Relaxed surfaces of MnHfB2O6 (R-3)

Miller indices refer to the conventional cell with roughly a = 4.8 Å, c = 15.4 Å. A slab's termination, or an adsorbate's site, needn't be the most stable one. Unless it was free, the lattice is the bulk crystal's, which may come from another functional.

A (10-14) slab with H2O added as an adsorbate (12 B, 2 H, 6 Hf, 6 Mn and 37 O atoms), relaxed in r2SCAN+U with the first 20 atoms held:
63
Lattice="8.9748 0 0 3.7996 8.1308 0 0 0 22.3821" pbc="T T F"
O 3.662 0.543 6.382
O 7.655 1.17 6.358
O 10.05 4.607 6.381
O 5.061 5.234 6.36
B 8.06 2.236 7.028
O 2.854 3.122 6.991
O 7.396 3.489 7.005
B 5.47 6.3 7.027
O 9.242 7.188 6.992
O 4.808 7.554 7.004
B 4.798 0.279 7.083
Mn 5.146 3.365 7.119
B 2.21 4.344 7.082
Mn 11.534 7.432 7.119
Hf 1.992 1.221 7.253
Hf 8.38 5.286 7.255
O 6.634 6.255 7.846
O 9.222 2.191 7.851
O 5.259 1.247 7.982
O 2.669 5.312 7.983
O 2.573 0.893 9.106
O 8.964 4.977 9.119
O 7.606 0.052 9.27
O 4.988 4.076 9.265
Hf 5.834 0.891 9.927
B 2.971 1.921 9.95
O 6.803 2.706 9.932
Mn 9.017 2.861 9.896
O 4.208 6.77 9.928
Mn 6.432 6.848 9.861
O 2.277 3.093 9.968
B 6.122 3.893 10.031
Hf 3.244 4.945 9.961
B 9.364 6.001 9.972
O 8.666 7.17 9.967
B 12.544 7.977 10.012
O 4.07 1.739 10.744
O 9.226 0.853 10.83
O 10.476 5.839 10.756
O 6.543 4.889 10.866
O 8.779 3.68 11.777
O 6.175 7.521 11.771
O 6.341 0.598 11.952
O 3.753 4.628 12.026
Hf 0.948 0.583 12.734
Mn 3.902 2.522 12.736
Mn 10.415 6.803 12.684
B 7.171 7.622 12.741
B 6.908 1.562 12.803
Hf 7.195 4.647 12.839
B 4.318 5.612 12.852
O 8.069 6.59 12.895
O 1.536 2.564 13.012
O 6.199 2.735 12.986
B 9.429 3.413 12.965
O 3.707 6.853 12.952
O 8.107 1.284 13.372
O 3.171 0.622 13.495
O 5.443 5.337 13.563
O 8.832 4.08 14.02
H 9.77 5.209 14.614
O 10.371 6.019 14.636
H 11.189 5.795 15.088

A (10-14) slab with H2O added as an adsorbate (12 B, 2 H, 6 Hf, 6 Mn and 37 O atoms), relaxed in r2SCAN+U with the first 20 atoms held:
63
Lattice="8.9748 0 0 3.7996 8.1308 0 0 0 22.3821" pbc="T T F"
O 3.662 0.543 6.382
O 7.655 1.17 6.358
O 10.05 4.607 6.381
O 5.061 5.234 6.36
B 8.06 2.236 7.028
O 2.854 3.122 6.991
O 7.396 3.489 7.005
B 5.47 6.3 7.027
O 9.242 7.188 6.992
O 4.808 7.554 7.004
B 4.798 0.279 7.083
Mn 5.146 3.365 7.119
B 2.21 4.344 7.082
Mn 11.534 7.432 7.119
Hf 1.992 1.221 7.253
Hf 8.38 5.286 7.255
O 6.634 6.255 7.846
O 9.222 2.191 7.851
O 5.259 1.247 7.982
O 2.669 5.312 7.983
O 2.562 0.905 9.123
O 8.938 4.932 9.129
O 7.618 0.013 9.246
O 5.01 4.055 9.194
Hf 5.869 0.857 9.925
O 6.844 2.714 9.942
B 6.139 3.882 9.93
Hf 3.276 4.972 9.925
B 9.369 5.977 9.938
O 4.266 6.791 9.934
Mn 6.438 6.996 9.929
O 8.667 7.151 9.948
B 2.991 1.937 9.951
Mn 9.071 2.836 9.993
O 2.294 3.109 9.975
B 12.552 7.986 10.02
O 4.119 1.752 10.694
O 6.574 4.932 10.741
O 10.5 5.813 10.68
O 9.176 0.852 10.849
O 6.349 0.499 11.944
O 3.899 4.589 11.893
O 6.335 7.751 11.992
O 8.878 3.664 12.106
Hf 7.112 4.579 12.603
Mn 3.95 2.56 12.667
Mn 10.431 6.538 12.735
B 6.845 1.484 12.796
B 4.332 5.574 12.791
B 7.417 7.582 12.802
Hf 0.771 0.554 12.924
O 1.787 2.402 12.871
O 6.19 2.713 12.872
B 10.075 3.633 12.88
O 8.118 6.403 12.854
O 3.653 6.768 12.863
O 7.968 1.25 13.508
O 10.489 4.703 13.541
O 5.473 5.332 13.503
O 4.008 0.535 13.65
H 3.264 0.561 14.315
O 1.645 0.181 14.694
H 5.338 7.48 15.162

A (10-14) slab with H2O added as an adsorbate (12 B, 2 H, 6 Hf, 6 Mn and 37 O atoms), relaxed in r2SCAN+U with the first 20 atoms held:
63
Lattice="8.9748 0 0 3.7996 8.1308 0 0 0 22.3821" pbc="T T F"
O 3.662 0.543 6.382
O 7.655 1.17 6.358
O 10.05 4.607 6.381
O 5.061 5.234 6.36
B 8.06 2.236 7.028
O 2.854 3.122 6.991
O 7.396 3.489 7.005
B 5.47 6.3 7.027
O 9.242 7.188 6.992
O 4.808 7.554 7.004
B 4.798 0.279 7.083
Mn 5.146 3.365 7.119
B 2.21 4.344 7.082
Mn 11.534 7.432 7.119
Hf 1.992 1.221 7.253
Hf 8.38 5.286 7.255
O 6.634 6.255 7.846
O 9.222 2.191 7.851
O 5.259 1.247 7.982
O 2.669 5.312 7.983
O 2.557 0.908 9.123
O 8.94 4.94 9.13
O 7.61 0.012 9.224
O 5.002 4.052 9.193
Hf 5.862 0.869 9.931
O 6.848 2.723 9.929
B 6.134 3.885 9.925
Hf 3.274 4.957 9.941
B 9.375 5.985 9.94
O 4.256 6.786 9.924
Mn 6.448 6.995 9.923
O 8.676 7.158 9.948
B 2.988 1.938 9.954
Mn 9.06 2.869 9.971
O 2.28 3.105 9.988
B 12.538 7.971 9.984
O 4.12 1.76 10.687
O 6.565 4.936 10.733
O 10.503 5.814 10.685
O 9.169 0.851 10.817
O 6.398 0.524 11.922
O 3.921 4.565 11.914
O 6.31 7.734 11.955
O 8.861 3.674 12.093
Hf 7.104 4.605 12.598
Mn 3.954 2.456 12.739
Mn 10.37 6.543 12.747
Hf 0.759 0.545 12.784
B 6.873 1.497 12.8
B 4.318 5.565 12.801
O 8.098 6.408 12.839
B 7.437 7.652 12.786
O 1.724 2.376 12.907
O 6.224 2.723 12.896
B 10.042 3.627 12.891
O 3.635 6.762 12.855
O 8.008 1.242 13.497
O 10.469 4.694 13.544
O 3.989 0.561 13.565
O 5.459 5.378 13.55
H 2.619 0.166 14.624
H 5.494 7.007 14.625
O 5.473 7.989 14.686

A (10-14) slab with NH3 added as an adsorbate (12 B, 3 H, 6 Hf, 6 Mn, 1 N and 36 O atoms), relaxed in r2SCAN+U with the first 20 atoms held:
64
Lattice="8.9748 0 0 3.7996 8.1308 0 0 0 22.3821" pbc="T T F"
O 3.662 0.543 6.382
O 7.655 1.17 6.358
O 10.05 4.607 6.381
O 5.061 5.234 6.36
B 8.06 2.236 7.028
O 2.854 3.122 6.991
O 7.396 3.489 7.005
B 5.47 6.3 7.027
O 9.242 7.188 6.992
O 4.808 7.554 7.004
B 4.798 0.279 7.083
Mn 5.146 3.365 7.119
B 2.21 4.344 7.082
Mn 11.534 7.432 7.119
Hf 1.992 1.221 7.253
Hf 8.38 5.286 7.255
O 6.634 6.255 7.846
O 9.222 2.191 7.851
O 5.259 1.247 7.982
O 2.669 5.312 7.983
O 2.549 0.871 9.125
O 8.976 4.98 9.12
O 11.396 8.113 9.201
O 5.012 4.1 9.266
Hf 5.856 0.905 9.908
B 2.983 1.912 9.941
O 6.828 2.726 9.91
Mn 9.033 2.895 9.883
O 2.285 3.084 9.958
B 6.154 3.92 10.018
Hf 3.252 4.924 9.953
B 9.377 6.004 9.972
O 4.245 6.765 9.954
Mn 6.471 6.908 9.982
O 8.674 7.173 9.973
B 12.518 7.937 9.953
O 4.109 1.748 10.685
O 9.14 0.844 10.776
O 10.488 5.828 10.754
O 6.6 4.915 10.85
O 8.855 3.574 11.822
O 6.407 0.57 11.873
O 3.792 4.545 11.998
O 6.281 7.785 12.036
Hf 0.717 0.507 12.646
Mn 4.047 2.494 12.729
Mn 10.344 6.763 12.698
B 6.871 1.505 12.806
Hf 7.268 4.597 12.84
B 4.347 5.524 12.834
O 8.123 6.498 12.823
B 7.449 7.727 12.835
O 6.242 2.718 12.921
O 3.691 6.744 12.931
B 9.459 3.303 13.049
O 1.49 2.346 13.128
O 4.043 0.655 13.541
O 7.976 1.151 13.509
O 5.487 5.286 13.526
O 8.862 4.016 14.055
N 10.191 6.512 14.841
H 9.779 5.588 14.988
H 9.519 7.211 15.147
H 11.036 6.604 15.392

A (10-14) slab with NH3 added as an adsorbate (12 B, 3 H, 6 Hf, 6 Mn, 1 N and 36 O atoms), relaxed in r2SCAN+U with the first 20 atoms held:
64
Lattice="8.9748 0 0 3.7996 8.1308 0 0 0 22.3821" pbc="T T F"
O 3.662 0.543 6.382
O 7.655 1.17 6.358
O 10.05 4.607 6.381
O 5.061 5.234 6.36
B 8.06 2.236 7.028
O 2.854 3.122 6.991
O 7.396 3.489 7.005
B 5.47 6.3 7.027
O 9.242 7.188 6.992
O 4.808 7.554 7.004
B 4.798 0.279 7.083
Mn 5.146 3.365 7.119
B 2.21 4.344 7.082
Mn 11.534 7.432 7.119
Hf 1.992 1.221 7.253
Hf 8.38 5.286 7.255
O 6.634 6.255 7.846
O 9.222 2.191 7.851
O 5.259 1.247 7.982
O 2.669 5.312 7.983
O 2.556 0.9 9.124
O 8.939 4.945 9.131
O 7.612 0.006 9.221
O 5.004 4.056 9.194
Hf 5.869 0.871 9.933
B 2.99 1.935 9.947
O 6.848 2.727 9.928
B 6.136 3.89 9.927
Hf 3.273 4.956 9.937
B 9.373 5.986 9.944
O 4.262 6.786 9.928
Mn 6.451 6.998 9.94
Mn 9.061 2.872 9.97
O 2.283 3.102 9.976
O 8.672 7.159 9.962
B 12.541 7.971 9.979
O 4.121 1.754 10.682
O 6.566 4.941 10.737
O 10.502 5.813 10.688
O 9.175 0.854 10.804
O 6.434 0.525 11.911
O 3.898 4.55 11.905
O 6.309 7.717 12.023
O 8.868 3.672 12.087
Hf 7.108 4.611 12.605
Mn 3.969 2.457 12.727
Mn 10.371 6.532 12.745
Hf 0.766 0.533 12.772
B 6.895 1.489 12.807
B 4.311 5.542 12.796
B 7.46 7.659 12.837
O 1.726 2.368 12.904
O 6.256 2.718 12.898
B 10.043 3.618 12.891
O 8.109 6.402 12.889
O 3.637 6.746 12.855
O 4.065 0.586 13.545
O 8.016 1.221 13.529
O 5.445 5.322 13.538
O 10.463 4.681 13.561
H 2.524 0.297 14.948
H 5.398 7.059 14.89
N 5.365 8.08 14.871
H 1.015 0.274 15.656

A (10-14) slab (12 B, 6 Hf, 6 Mn and 36 O atoms), relaxed in r2SCAN+U with the first 20 atoms held:
60
Lattice="8.9748 0 0 3.7996 8.1308 0 0 0 22.3821" pbc="T T F"
O 3.662 0.543 6.382
O 7.655 1.17 6.358
O 10.05 4.607 6.381
O 5.061 5.234 6.36
B 8.06 2.236 7.028
O 2.854 3.122 6.991
O 7.396 3.489 7.005
B 5.47 6.3 7.027
O 9.242 7.188 6.992
O 4.808 7.554 7.004
B 4.798 0.279 7.083
Mn 5.146 3.365 7.119
B 2.21 4.344 7.082
Mn 11.534 7.432 7.119
Hf 1.992 1.221 7.253
Hf 8.38 5.286 7.255
O 6.634 6.255 7.846
O 9.222 2.191 7.851
O 5.259 1.247 7.982
O 2.669 5.312 7.983
O 2.553 0.892 9.128
O 8.942 4.957 9.13
O 7.598 -0.001 9.203
O 5.01 4.062 9.202
Hf 5.857 0.876 9.944
B 2.988 1.93 9.949
O 6.848 2.721 9.924
Mn 9.049 2.91 9.946
B 6.139 3.888 9.941
Hf 3.27 4.942 9.944
B 9.378 5.997 9.948
O 4.258 6.787 9.924
Mn 6.463 6.975 9.943
B 12.524 7.954 9.943
O 2.279 3.097 9.968
O 8.669 7.163 9.965
O 4.117 1.756 10.688
O 10.507 5.823 10.687
O 9.159 0.862 10.764
O 6.576 4.928 10.758
O 6.456 0.509 11.907
O 3.873 4.574 11.906
O 8.881 3.631 12.043
O 6.293 7.693 12.033
Hf 0.751 0.534 12.636
Hf 7.135 4.6 12.633
B 6.918 1.476 12.806
Mn 3.985 2.454 12.77
B 4.331 5.542 12.806
Mn 10.371 6.521 12.769
O 1.733 2.334 12.883
O 6.272 2.698 12.898
B 10.045 3.585 12.861
O 8.119 6.398 12.882
O 3.687 6.765 12.897
B 7.452 7.649 12.858
O 4.051 0.585 13.531
O 8.054 1.213 13.506
O 10.453 4.652 13.528
O 5.466 5.279 13.509
